Relaxed structures from a DFT study of a C vacancy near the interface of SiO2 on the polar faces of 4H-SiC

They can include metastable forms and reference structures, such as a clean host or a free molecule. Learned potentials proposed many of the starting structures, and made any amorphous part.

A periodic cell (C90H8O63Si120), relaxed in r2SCAN:
281
Lattice="11.0972 0 0 -0.4268 11.089 0 -0.8096 0.6209 25.9901" pbc="T T T"
C 4.04 4.673 0.521
C 4.926 1.633 0.65
C 10.856 0.09 0.748
C 7.96 1.034 0.718
C 1.893 2.353 0.749
C 0.988 5.309 0.734
C 6.122 6.859 0.705
C 8.285 9.009 0.691
C 2.349 10.477 0.705
C 10.02 3.043 0.787
C 7.024 3.884 0.766
C 9.179 6.06 0.804
C 0.232 8.247 0.784
C 5.272 9.775 0.767
O 3.172 7.568 0.97
Si 3.619 2.89 1.24
Si 7.032 10.3 1.248
Si 1.472 0.616 1.346
Si 6.594 2.166 1.339
Si 5.735 5.123 1.294
Si 2.743 5.8 1.262
Si 7.845 7.312 1.345
Si 4.031 11.029 1.344
Si 0.614 3.558 1.381
Si 8.736 4.307 1.377
Si -0.234 6.566 1.442
Si 4.899 8.07 1.366
Si 1.898 8.803 1.369
Si 10 9.477 1.357
Si 9.638 1.347 1.481
C 1.476 0.642 3.238
C 6.595 2.137 3.228
C 3.617 2.884 3.166
C 5.727 5.096 3.197
C 2.748 5.82 3.162
C 7.873 7.304 3.231
C 4.874 8.055 3.227
C 1.909 8.785 3.234
C 10.005 9.499 3.244
C 7.029 10.294 3.176
C 4.033 11.019 3.229
C 9.602 1.369 3.318
C 0.621 3.59 3.26
C 8.734 4.342 3.254
C -0.221 6.555 3.293
Si 5.311 3.37 3.844
Si 2.336 4.095 3.842
Si 4.456 6.319 3.845
Si 6.597 8.558 3.84
Si 6.171 0.415 3.853
Si 3.185 1.16 3.852
Si 0.211 1.872 3.909
Si 8.3 2.616 3.883
Si 10.442 4.823 3.892
Si 7.439 5.578 3.855
Si 1.487 7.054 3.871
Si 9.579 7.788 3.888
Si 3.608 9.298 3.875
Si 0.615 10.012 3.879
Si 8.726 10.732 3.885
C 6.168 0.402 5.748
C 5.311 3.365 5.744
C 2.341 4.107 5.744
C 7.441 5.58 5.746
C 4.453 6.328 5.738
C 6.588 8.551 5.737
C 3.183 1.156 5.756
C 0.201 1.878 5.786
C 8.296 2.616 5.765
C 10.441 4.832 5.77
C 1.491 7.059 5.757
C 9.582 7.792 5.769
C 3.605 9.289 5.763
C 0.62 10.013 5.771
C 8.722 10.737 5.769
Si 1.48 0.653 6.405
Si 9.578 1.378 6.384
Si 6.585 2.122 6.38
Si 3.613 2.875 6.394
Si 0.635 3.61 6.387
Si 8.726 4.344 6.377
Si 5.73 5.094 6.37
Si 2.76 5.827 6.394
Si -0.221 6.562 6.379
Si 7.863 7.312 6.368
Si 4.884 8.053 6.38
Si 1.905 8.785 6.399
Si 10.007 9.516 6.401
Si 7.014 10.264 6.397
Si 4.036 11.013 6.395
C 5.724 5.098 8.25
C 7.859 7.32 8.242
C 1.477 0.657 8.293
C 9.575 1.378 8.257
C 6.579 2.114 8.262
C 3.611 2.872 8.29
C 0.64 3.614 8.263
C 8.728 4.344 8.252
C 2.756 5.829 8.287
C -0.217 6.569 8.252
C 4.884 8.052 8.271
C 1.904 8.785 8.284
C 10.008 9.523 8.283
C 7.012 10.268 8.287
C 4.032 11.009 8.289
Si 6.99 3.845 8.847
Si 9.158 6.101 8.837
Si 7.872 0.906 8.923
Si 4.881 1.64 8.949
Si 1.907 2.388 8.933
Si 10.035 3.093 8.859
Si 4.031 4.595 8.929
Si 1.048 5.333 8.921
Si 6.161 6.819 8.899
Si 3.185 7.554 8.928
Si 0.194 8.289 8.911
Si 8.293 9.034 8.912
Si 5.306 9.773 8.93
Si 2.329 10.512 8.925
Si -0.667 11.254 8.915
C 10.045 3.084 10.719
C 6.98 3.837 10.697
C 9.156 6.108 10.684
C 7.873 0.912 10.832
C 1.903 2.399 10.837
C 4.033 4.599 10.833
C 1.046 5.332 10.829
C 6.161 6.819 10.794
C 3.188 7.557 10.831
C 0.188 8.285 10.799
C 8.29 9.035 10.805
C 5.305 9.773 10.833
C 2.323 10.514 10.81
C -0.673 11.264 10.805
C 4.876 1.64 10.875
Si 8.727 4.343 11.118
Si 1.467 0.665 11.422
Si 5.766 5.082 11.405
Si -0.263 6.551 11.413
Si 7.876 7.289 11.404
Si 1.891 8.789 11.434
Si 10.008 9.533 11.411
Si 9.582 1.415 11.466
Si 6.601 2.152 11.466
Si 3.596 2.891 11.514
Si 0.598 3.611 11.47
Si 2.759 5.833 11.47
Si 4.896 8.05 11.479
Si 7.015 10.269 11.455
Si 4.017 10.987 11.493
C 8.732 4.329 12.841
C 1.47 0.668 13.275
C 5.809 5.07 13.283
C -0.293 6.525 13.314
C 7.894 7.261 13.299
C 1.871 8.788 13.306
C 10.009 9.549 13.278
C 7.013 10.271 13.341
C 9.578 1.443 13.441
C 6.613 2.166 13.397
C 0.558 3.617 13.42
C 2.776 5.85 13.374
C 4.912 8.045 13.418
C 4.013 10.97 13.412
C 3.576 2.912 13.474
Si 7.629 5.428 13.817
Si 8.349 2.869 13.901
Si 10.188 4.783 13.87
Si 4.548 6.289 13.942
Si 1.414 7.065 13.915
Si 9.588 7.807 13.868
Si 0.611 10.037 13.902
Si 8.722 10.768 13.947
Si 6.16 0.418 13.985
Si 3.156 1.137 13.977
Si 0.219 1.865 14.007
Si 5.341 3.403 13.98
Si 6.654 8.518 13.981
Si 2.238 4.187 14.062
Si 3.549 9.206 14.052
C 8.712 4.398 15.167
H 1.251 7.141 15.361
O 9.527 7.942 15.497
O 0.662 10.209 15.546
O 6.042 0.423 15.598
O 2.949 1.02 15.605
O 5.503 3.615 15.609
O 4.788 6.154 15.568
O 6.978 8.558 15.611
O 8.725 10.513 15.577
O 0.422 1.656 15.664
O 1.977 4.476 15.674
O 3.319 8.931 15.665
Si 1.522 0.543 16.24
Si 8.475 9.003 16.154
H 8.692 4.439 16.253
Si 5.174 4.903 16.541
H 10.382 1.755 17.12
Si 2.383 5.126 17.118
O 2.433 6.742 17.103
Si 3.062 8.243 17.135
Si 6.201 0.739 17.166
O 7.426 1.781 17.32
O 3.864 4.556 17.418
O 6.262 5.271 17.669
O 8.737 8.958 17.718
O 4.862 1.444 17.762
O 4.521 8.181 17.811
O 1.211 11.511 17.835
O 6.063 10.398 17.883
O 9.985 1.522 17.97
O 2.064 9.109 18.065
O 1.485 4.575 18.342
Si 8.578 2.161 18.392
O 8.703 3.784 18.503
O 8.932 6.483 18.703
Si 5.561 9.062 18.665
Si 8.375 7.988 18.96
Si 1.451 10.325 18.951
O 6.761 8.055 19.054
Si 4.538 2.198 19.168
O 2.98 2.604 19.296
Si 5.87 5.023 19.269
O 5.481 3.465 19.421
Si 8.69 5.078 19.487
O 0.026 10.025 19.628
Si 1.869 3.704 19.675
H 4.814 5.914 19.738
O 8.12 1.483 19.79
O 4.848 9.551 20.015
O 7.215 5.221 20.145
O 0.512 2.991 20.203
O 2.487 10.687 20.161
O 4.946 1.145 20.313
O 9.02 8.596 20.288
O 9.785 4.857 20.641
Si 4.028 10.744 20.706
Si 10.081 9.691 20.828
O 2.411 4.654 20.897
Si 8.659 1.18 21.279
Si -0.527 3.604 21.302
O 9.222 10.994 21.292
O 9.514 2.479 21.744
O 0.962 6.697 21.716
O -0.233 9.078 22.077
O 7.359 0.977 22.247
Si 1.588 5.293 22.158
O 4.544 10.712 22.254
O 0.392 4.211 22.509
Si 0.376 7.766 22.873
Si 5.634 11.577 23.094
O 10.035 6.871 23.232
Si 2.716 8.764 23.215
O 2.463 5.568 23.512
O 5.219 1.628 23.852
O 8.867 4.499 24.125
O 2.361 10.127 24.122
O 9.776 2.043 24.324
O 4.026 3.738 24.26
O 5.014 6.035 24.31
O 6.648 8.255 24.293
O 8.694 10.382 24.326
O 6.155 10.691 24.339
O -0.013 11.231 24.327
O 2.599 1.583 24.402
Si 9.64 5.935 24.449
O 3.879 8.29 24.408
Si 3.609 5.233 24.593
Si 4.042 2.229 24.75
Si 5.249 7.567 24.805
Si 7.305 9.673 24.821
Si 1.516 11.247 24.815
Si 9.628 11.625 24.866
Si 8.814 3.144 25.035
O 7.456 2.155 25.321
O -0.051 5.688 25.307
O 8.586 6.796 25.363
H 1.01 2.994 25.643
H 6.238 4.499 25.661
H -0.582 8.818 25.675
H 4.402 10.366 25.665

A periodic cell (C90H8O63Si120, charge +2), relaxed in HSE06:
281
Lattice="11.0972 0 0 -0.4268 11.089 0 -0.8096 0.6209 25.9901" pbc="T T T"
C 4.015 4.661 0.531
C 4.913 1.628 0.638
C 7.949 1.045 0.719
C 6.075 6.857 0.682
C 8.254 9.013 0.685
C 10.83 0.092 0.763
C 1.877 2.343 0.756
C 10.011 3.052 0.797
C 7.009 3.885 0.773
C 0.986 5.314 0.765
C 9.169 6.068 0.785
C 0.213 8.248 0.8
C 5.251 9.772 0.771
C 2.32 10.479 0.755
O 3.15 7.563 0.954
Si 3.602 2.874 1.259
Si 5.714 5.112 1.313
Si 2.731 5.785 1.322
Si 7.826 7.315 1.341
Si 7.016 10.31 1.273
Si 1.439 0.622 1.387
Si 6.582 2.166 1.356
Si 0.605 3.554 1.408
Si 8.722 4.313 1.389
Si 4.885 8.076 1.405
Si 1.868 8.803 1.422
Si 9.972 9.48 1.379
Si 4.019 11.033 1.369
Si 9.617 1.354 1.505
Si -0.252 6.566 1.471
C 6.581 2.137 3.232
C 3.606 2.88 3.169
C 5.713 5.097 3.199
C 2.741 5.82 3.188
C 7.855 7.302 3.218
C 4.86 8.053 3.24
C 7.017 10.297 3.181
C 4.022 11.018 3.237
C 1.459 0.642 3.256
C 9.59 1.373 3.33
C 0.611 3.591 3.271
C 8.723 4.346 3.255
C -0.235 6.555 3.305
C 1.896 8.779 3.259
C 9.987 9.499 3.251
Si 6.16 0.417 3.871
Si 3.172 1.159 3.872
Si 0.197 1.874 3.931
Si 8.286 2.619 3.897
Si 5.299 3.368 3.858
Si 2.327 4.089 3.865
Si 10.429 4.823 3.909
Si 7.427 5.578 3.865
Si 4.448 6.317 3.871
Si 1.473 7.051 3.9
Si 9.562 7.788 3.901
Si 6.589 8.56 3.853
Si 3.597 9.301 3.898
Si 0.597 10.012 3.902
Si 8.712 10.736 3.902
C 5.302 3.366 5.746
C 7.432 5.581 5.745
C 4.446 6.328 5.747
C 6.58 8.551 5.737
C 6.159 0.402 5.752
C 3.174 1.156 5.761
C 0.192 1.879 5.795
C 8.287 2.618 5.767
C 2.334 4.106 5.751
C 10.433 4.832 5.774
C 1.482 7.057 5.767
C 9.571 7.791 5.771
C 3.598 9.289 5.771
C 0.61 10.012 5.779
C 8.713 10.738 5.774
Si 1.472 0.653 6.418
Si 9.568 1.379 6.394
Si 6.577 2.122 6.388
Si 3.606 2.874 6.406
Si 0.628 3.61 6.399
Si 8.717 4.345 6.385
Si 5.724 5.093 6.379
Si 2.753 5.826 6.409
Si -0.231 6.561 6.39
Si 7.854 7.311 6.376
Si 4.878 8.054 6.393
Si 1.896 8.785 6.412
Si 9.997 9.516 6.412
Si 7.006 10.265 6.407
Si 4.029 11.014 6.407
C 5.72 5.098 8.249
C 7.853 7.32 8.24
C 1.472 0.657 8.296
C 9.569 1.378 8.257
C 6.574 2.113 8.261
C 3.608 2.872 8.291
C 0.637 3.615 8.264
C 8.723 4.344 8.252
C 2.752 5.828 8.29
C -0.221 6.569 8.252
C 4.88 8.052 8.272
C 1.9 8.785 8.287
C 10.003 9.522 8.284
C 7.007 10.268 8.287
C 4.028 11.009 8.291
Si 6.985 3.844 8.846
Si 9.154 6.102 8.836
Si 7.868 0.906 8.925
Si 1.903 2.389 8.937
Si 10.033 3.092 8.859
Si 4.028 4.595 8.932
Si 1.044 5.333 8.925
Si 6.158 6.819 8.902
Si 3.182 7.554 8.932
Si 0.19 8.289 8.914
Si 8.289 9.034 8.914
Si 5.303 9.773 8.934
Si 2.326 10.512 8.929
Si -0.672 11.254 8.918
Si 4.877 1.64 8.953
C 10.048 3.082 10.712
C 6.978 3.836 10.69
C 9.157 6.11 10.677
C 7.873 0.912 10.827
C 1.903 2.4 10.833
C 4.034 4.599 10.828
C 1.046 5.332 10.825
C 6.161 6.82 10.789
C 3.188 7.557 10.827
C 0.189 8.284 10.796
C 8.291 9.034 10.8
C 5.305 9.773 10.829
C 2.323 10.514 10.809
C -0.673 11.264 10.801
C 4.876 1.64 10.872
Si 8.728 4.343 11.1
Si 1.467 0.665 11.415
Si 5.768 5.082 11.397
Si -0.263 6.55 11.408
Si 7.878 7.288 11.398
Si 1.893 8.789 11.429
Si 10.009 9.532 11.404
Si 7.016 10.269 11.447
Si 9.582 1.415 11.462
Si 6.602 2.153 11.46
Si 3.597 2.892 11.508
Si 0.599 3.611 11.466
Si 2.76 5.833 11.464
Si 4.897 8.05 11.473
Si 4.019 10.987 11.488
C 8.737 4.328 12.821
C 1.473 0.669 13.267
C 5.815 5.072 13.273
C -0.288 6.522 13.304
C 7.898 7.259 13.289
C 1.876 8.786 13.301
C 10.014 9.548 13.27
C 7.018 10.27 13.33
C 9.579 1.443 13.431
C 6.618 2.167 13.387
C 0.561 3.618 13.414
C 2.781 5.849 13.363
C 4.917 8.046 13.409
C 4.019 10.97 13.406
C 3.58 2.915 13.462
Si 7.636 5.426 13.797
Si 8.353 2.872 13.879
Si 10.19 4.783 13.851
Si 4.553 6.289 13.926
Si 1.419 7.061 13.903
Si 9.594 7.804 13.853
Si 0.616 10.037 13.889
Si 8.727 10.767 13.932
Si 6.169 0.418 13.969
Si 3.161 1.141 13.957
Si 0.221 1.866 13.993
Si 5.347 3.405 13.964
Si 2.244 4.188 14.049
Si 6.662 8.517 13.966
Si 3.555 9.206 14.039
C 8.717 4.396 15.136
H 1.262 7.132 15.351
O 9.537 7.937 15.483
O 0.676 10.212 15.533
O 6.07 0.421 15.587
O 2.959 1.031 15.586
O 5.512 3.62 15.594
O 4.79 6.155 15.555
O 6.989 8.556 15.596
O 8.734 10.508 15.563
O 0.424 1.654 15.653
O 1.994 4.48 15.668
O 3.338 8.931 15.659
Si 8.485 8.998 16.125
Si 1.535 0.548 16.204
H 8.701 4.438 16.221
Si 5.186 4.907 16.517
Si 6.225 0.748 17.143
H 10.405 1.744 17.089
Si 2.408 5.135 17.097
O 2.45 6.749 17.105
Si 3.082 8.245 17.117
O 7.457 1.774 17.318
O 3.884 4.564 17.413
O 4.896 1.473 17.737
O 6.271 5.275 17.655
O 8.742 8.949 17.697
O 1.673 0.427 17.807
O 4.524 8.204 17.835
O 6.057 10.421 17.9
O 10.028 1.554 17.958
O 2.078 9.099 18.064
O 1.524 4.597 18.349
Si 8.612 2.16 18.373
O 8.72 3.78 18.524
O 8.944 6.485 18.723
Si 5.574 9.082 18.671
Si 8.384 7.991 18.935
Si 1.49 10.341 18.907
Si 4.557 2.226 19.127
O 6.779 8.089 19.083
Si 5.867 5.049 19.244
O 2.985 2.571 19.268
O 5.46 3.502 19.432
Si 8.681 5.077 19.487
Si 1.897 3.683 19.639
O 0.065 10.069 19.616
H 4.826 5.957 19.718
O 8.172 1.466 19.775
O 4.877 9.565 20.045
O 7.209 5.231 20.138
O 0.53 3.015 20.2
O 2.506 10.657 20.162
O 4.973 1.176 20.28
O 9.075 8.593 20.265
O 9.771 4.865 20.666
Si 4.053 10.793 20.662
Si 10.088 9.737 20.753
O 2.486 4.584 20.903
Si 8.666 1.176 21.267
Si -0.527 3.601 21.281
O 9.246 10.988 21.317
O 1.08 6.647 21.603
O 9.535 2.466 21.744
O -0.161 9.059 22.003
Si 1.663 5.206 22.134
O 7.346 0.935 22.205
O 4.447 10.745 22.252
O 0.409 4.23 22.491
Si 0.28 7.645 22.561
Si 5.604 11.584 23.053
O -0.937 6.875 23.281
O 2.465 5.653 23.503
O 5.273 1.695 23.822
Si 2.327 8.416 23.795
O 8.93 4.506 24.138
O 3.797 3.667 24.217
O 3.846 8.133 24.177
O 2.718 1.35 24.339
O 9.759 2.047 24.33
O 4.993 5.951 24.335
O 6.597 8.245 24.287
O 2.096 9.876 24.299
O 8.652 10.392 24.334
O 6.097 10.666 24.291
O -0.052 11.247 24.345
Si 9.681 5.918 24.505
Si 3.569 5.176 24.626
Si 4.053 2.18 24.739
Si 5.257 7.484 24.802
Si 7.256 9.686 24.823
Si 1.438 11.217 24.911
Si 9.58 11.635 24.892
Si 8.813 3.143 25.06
O 7.462 2.152 25.342
O 0.004 5.774 25.328
O 8.61 6.802 25.35
H 0.986 2.979 25.651
H 6.229 4.492 25.669
H -0.632 8.84 25.696
H 4.415 10.376 25.669

A periodic cell (C90H8O63Si120, charge +2), relaxed in HSE06:
281
Lattice="11.0972 0 0 -0.4268 11.089 0 -0.8096 0.6209 25.9901" pbc="T T T"
C 4.02 4.683 0.533
C 7.971 1.07 0.722
C 4.939 1.653 0.658
C 6.076 6.899 0.709
C 8.278 9.044 0.696
C 10.866 0.112 0.763
C 1.891 2.377 0.775
C 10.025 3.071 0.798
C 7.021 3.922 0.766
C 0.983 5.336 0.762
C 9.174 6.094 0.786
C 0.233 8.276 0.802
C 5.284 9.806 0.809
C 2.354 10.526 0.754
O 3.181 7.613 0.939
Si 3.617 2.897 1.273
Si 5.718 5.134 1.314
Si 2.731 5.805 1.31
Si 7.044 10.342 1.297
Si 1.463 0.654 1.399
Si 6.605 2.198 1.362
Si 0.613 3.579 1.419
Si 8.736 4.337 1.39
Si 7.847 7.347 1.353
Si 4.896 8.118 1.445
Si 1.884 8.846 1.413
Si 9.999 9.507 1.386
Si 4.045 11.068 1.393
Si 9.642 1.376 1.505
Si -0.241 6.595 1.47
C 6.598 2.163 3.238
C 3.62 2.905 3.181
C 5.722 5.123 3.2
C 2.75 5.849 3.18
C 7.865 7.328 3.227
C 7.035 10.322 3.199
C 1.475 0.667 3.267
C 9.606 1.393 3.333
C 0.621 3.614 3.281
C 8.734 4.369 3.257
C -0.226 6.58 3.306
C 4.871 8.081 3.266
C 1.912 8.809 3.256
C 10.002 9.523 3.258
C 4.037 11.045 3.257
Si 6.176 0.443 3.884
Si 3.185 1.184 3.886
Si 0.21 1.897 3.939
Si 8.303 2.641 3.902
Si 5.313 3.391 3.865
Si 2.336 4.115 3.869
Si 10.44 4.847 3.914
Si 7.439 5.6 3.869
Si 4.455 6.339 3.877
Si 1.482 7.078 3.897
Si 9.575 7.812 3.907
Si 6.603 8.586 3.869
Si 3.606 9.329 3.914
Si 0.611 10.036 3.909
Si 8.73 10.759 3.914
C 7.44 5.6 5.748
C 6.589 8.57 5.749
C 6.17 0.421 5.762
C 3.184 1.176 5.772
C 0.202 1.898 5.802
C 8.298 2.636 5.772
C 5.313 3.385 5.751
C 2.343 4.127 5.755
C 10.441 4.852 5.779
C 4.453 6.346 5.752
C 1.491 7.077 5.767
C 9.579 7.811 5.776
C 3.605 9.31 5.782
C 0.62 10.031 5.785
C 8.724 10.757 5.783
Si 1.48 0.671 6.426
Si 9.578 1.398 6.402
Si 6.588 2.142 6.396
Si 3.615 2.894 6.413
Si 0.636 3.629 6.404
Si 8.725 4.363 6.391
Si 5.732 5.111 6.386
Si 2.76 5.845 6.414
Si -0.223 6.58 6.394
Si 7.863 7.329 6.384
Si 4.885 8.072 6.401
Si 1.904 8.802 6.42
Si 10.007 9.534 6.42
Si 7.016 10.284 6.417
Si 4.038 11.034 6.418
C 7.859 7.333 8.247
C 1.477 0.671 8.302
C 9.575 1.391 8.263
C 6.58 2.127 8.267
C 3.613 2.886 8.297
C 0.642 3.629 8.268
C 8.728 4.358 8.256
C 5.725 5.112 8.254
C 2.757 5.843 8.294
C -0.215 6.583 8.257
C 4.885 8.065 8.279
C 1.905 8.798 8.293
C 10.009 9.536 8.291
C 7.013 10.281 8.296
C 4.034 11.023 8.299
Si 9.159 6.114 8.842
Si 7.873 0.919 8.934
Si 1.908 2.402 8.943
Si 10.037 3.105 8.865
Si 6.99 3.857 8.854
Si 4.033 4.608 8.938
Si 1.049 5.346 8.93
Si 6.163 6.831 8.909
Si 3.187 7.567 8.938
Si 0.194 8.301 8.921
Si 8.294 9.046 8.921
Si 5.308 9.785 8.942
Si 2.33 10.524 8.934
Si -0.667 11.267 8.925
Si 4.883 1.653 8.96
C 10.049 3.09 10.717
C 6.979 3.844 10.696
C 9.159 6.117 10.682
C 7.875 0.92 10.834
C 1.905 2.408 10.837
C 4.036 4.607 10.833
C 1.048 5.34 10.828
C 6.163 6.827 10.795
C 3.19 7.565 10.832
C 0.19 8.292 10.801
C 8.292 9.042 10.806
C 5.307 9.78 10.835
C 2.324 10.521 10.812
C -0.672 11.272 10.807
C 4.877 1.647 10.877
Si 8.729 4.35 11.107
Si 1.468 0.673 11.42
Si 5.769 5.089 11.405
Si -0.261 6.557 11.412
Si 7.879 7.295 11.403
Si 1.893 8.796 11.433
Si 10.01 9.54 11.41
Si 9.583 1.423 11.47
Si 6.603 2.16 11.468
Si 3.598 2.898 11.514
Si 0.599 3.618 11.47
Si 2.761 5.84 11.469
Si 4.899 8.056 11.481
Si 7.017 10.276 11.454
Si 4.018 10.994 11.492
C 8.734 4.331 12.827
C 1.471 0.672 13.271
C 5.814 5.074 13.281
C -0.289 6.524 13.306
C 7.898 7.261 13.292
C 1.874 8.789 13.302
C 10.012 9.552 13.274
C 7.016 10.272 13.338
C 9.578 1.446 13.439
C 6.616 2.168 13.394
C 0.558 3.619 13.414
C 2.779 5.852 13.367
C 4.916 8.046 13.415
C 4.013 10.97 13.406
C 3.577 2.916 13.465
Si 7.635 5.429 13.804
Si 8.351 2.874 13.887
Si 10.189 4.785 13.855
Si 4.549 6.288 13.934
Si 1.416 7.064 13.905
Si 9.593 7.807 13.856
Si 0.614 10.039 13.891
Si 8.725 10.767 13.942
Si 6.16 0.417 13.973
Si 3.158 1.141 13.964
Si 0.22 1.867 13.999
Si 5.343 3.405 13.969
Si 2.24 4.188 14.047
Si 6.66 8.518 13.971
Si 3.551 9.204 14.043
C 8.717 4.4 15.142
H 1.257 7.136 15.353
O 9.537 7.936 15.485
O 0.671 10.209 15.534
O 6.026 0.406 15.587
O 2.954 1.027 15.593
O 5.498 3.61 15.6
O 4.775 6.143 15.563
O 6.987 8.55 15.599
O 8.729 10.502 15.571
O 0.425 1.652 15.657
O 1.977 4.469 15.661
O 3.324 8.914 15.659
Si 8.482 8.991 16.133
Si 1.53 0.541 16.213
H 8.701 4.441 16.227
Si 5.161 4.891 16.526
Si 6.199 0.71 17.145
H 10.387 1.739 17.069
Si 2.38 5.11 17.1
O 2.425 6.724 17.107
Si 3.064 8.217 17.113
O 7.425 1.744 17.296
O 3.857 4.541 17.414
O 6.238 5.249 17.671
O 8.736 8.925 17.704
O 4.876 1.407 17.783
O 4.513 8.16 17.819
O 1.233 11.49 17.814
O 10 1.525 17.928
O 6.057 10.374 17.872
O 2.066 9.074 18.059
O 1.486 4.553 18.332
Si 8.582 2.117 18.352
O 8.666 3.735 18.51
Si 5.566 9.041 18.645
O 8.908 6.438 18.694
Si 8.373 7.949 18.93
Si 1.464 10.303 18.91
O 6.767 8.053 19.073
Si 4.521 2.182 19.158
O 2.949 2.532 19.265
Si 5.827 5.01 19.256
O 5.426 3.46 19.444
Si 8.637 5.037 19.467
Si 1.842 3.633 19.625
O 0.038 10.027 19.61
O 8.146 1.391 19.74
H 4.782 5.912 19.734
O 4.861 9.538 20.007
O 7.174 5.199 20.138
O 0.47 2.952 20.16
O 2.481 10.607 20.17
O 4.915 1.147 20.341
O 9.07 8.525 20.264
O 9.726 4.811 20.637
Si 4.029 10.735 20.659
Si 10.084 9.665 20.766
O 2.407 4.529 20.892
Si 8.635 1.102 21.234
Si -0.588 3.537 21.245
O 9.212 10.917 21.308
O 9.479 2.401 21.72
O 1.065 6.605 21.682
O -0.158 9.016 22.004
Si 1.579 5.128 22.139
O 7.305 0.881 22.168
O 4.467 10.616 22.246
O 0.32 4.15 22.463
Si 0.306 7.637 22.65
Si 5.579 11.538 23.032
O 10.122 6.875 23.289
O 2.366 5.348 23.545
O 5.172 1.602 23.782
O 1.516 8.007 23.761
O 8.906 4.506 24.141
Si 2.894 8.719 24.128
O 4.732 6.263 24.213
O 9.812 2.051 24.343
O 4.221 3.796 24.329
O 6.552 8.324 24.295
O 2.568 10.249 24.322
O 8.694 10.413 24.339
O 6.122 10.716 24.318
O 2.607 1.669 24.411
O 0.036 11.202 24.352
Si 9.653 5.926 24.502
Si 3.541 5.198 24.628
Si 4.092 2.264 24.757
Si 7.288 9.742 24.838
Si 5.192 7.655 24.854
Si 1.531 11.367 24.908
Si 9.658 11.636 24.888
Si 8.838 3.144 25.057
O 7.473 2.168 25.338
O -0.04 5.752 25.345
O 8.575 6.815 25.348
H 0.999 3.018 25.672
H 6.236 4.514 25.661
H -0.604 8.865 25.698
H 4.466 10.444 25.71
